Sc4AuGa3 (P4/mmm)

Sc4AuGa3 was modelled from Sc4AuZn3 (P4/mmm; itself a constructed crystal) by replacing Zn by Ga.

Method
We optimised the atoms and lattice with plane-wave r2SCAN, keeping the symmetry. For comparison we relaxed it with the hybrid HSE06, PBEsol and the machine-learned potential PET-MAD-S 1.6.

Computing times, on virtual CPUs of a shared Intel Xeon server
Method | k-points | One run
r2SCAN | 8×8×6 | 2 min on 1 CPU
PBEsol | 8×8×6 | 67 s on 1 CPU
HSE06 | 7×7×5 | 73 s on 6 CPUs
HSEsol | 7×7×5 | 66 s on 6 CPUs
PET-MAD-S 1.6 | n/a | under 1 s on 1 CPU
One run is the wall time to compute the 8-atom cell from scratch, at fixed geometry with those k-points, plus any analysis of its bands, orbitals and charges, which differs between methods.

HSE06 tends to make a metal's bands too wide and its moments too large, so a GGA is often nearer to measurement. The density of states is a broadened average over interpolated bands, and can be 20% or more from the value at the Fermi level itself.

Structure
data_Sc4AuGa3
_symmetry_space_group_name_H-M 'P4/mmm'
_symmetry_Int_Tables_number 123
_cell_length_a 4.722
_cell_length_b 4.722
_cell_length_c 6.817
_cell_angle_alpha 90
_cell_angle_beta 90
_cell_angle_gamma 90
loop_
_atom_site_label
_atom_site_fract_x
_atom_site_fract_y
_atom_site_fract_z
Sc1 0 0.5 0.251
Ga1 0 0 0.5
Ga2 0.5 0.5 0
Ga3 0.5 0.5 0.5
Au1 0 0 0

Stability
At 0 K, PBEsol finds a vibration that is very soft or unstable.

Properties
Property | r2SCAN | HSE06 | PBEsol | PET-MAD-S 1.6
Formation energy (eV/atom) | −0.706 | −0.689 | −0.681 | −0.677
Volume per atom (Å³) | 19.00 | 19.13 | 18.51 | 19.00
Bulk modulus (GPa) | n/a | n/a | 92 | 80
Density of states at E_F (states/eV per atom) | 0.58 | 0.47 | 0.71 | n/a
Shear modulus (GPa) | n/a | n/a | 33 | 29
Debye temperature from elasticity (K) | n/a | n/a | 281 | 264
Highest phonon at Γ (cm⁻¹) | n/a | n/a | 269 | 245

It has no band gap in r2SCAN, and the states at the Fermi level are mainly Sc d. It has none in HSE06 or HSEsol either.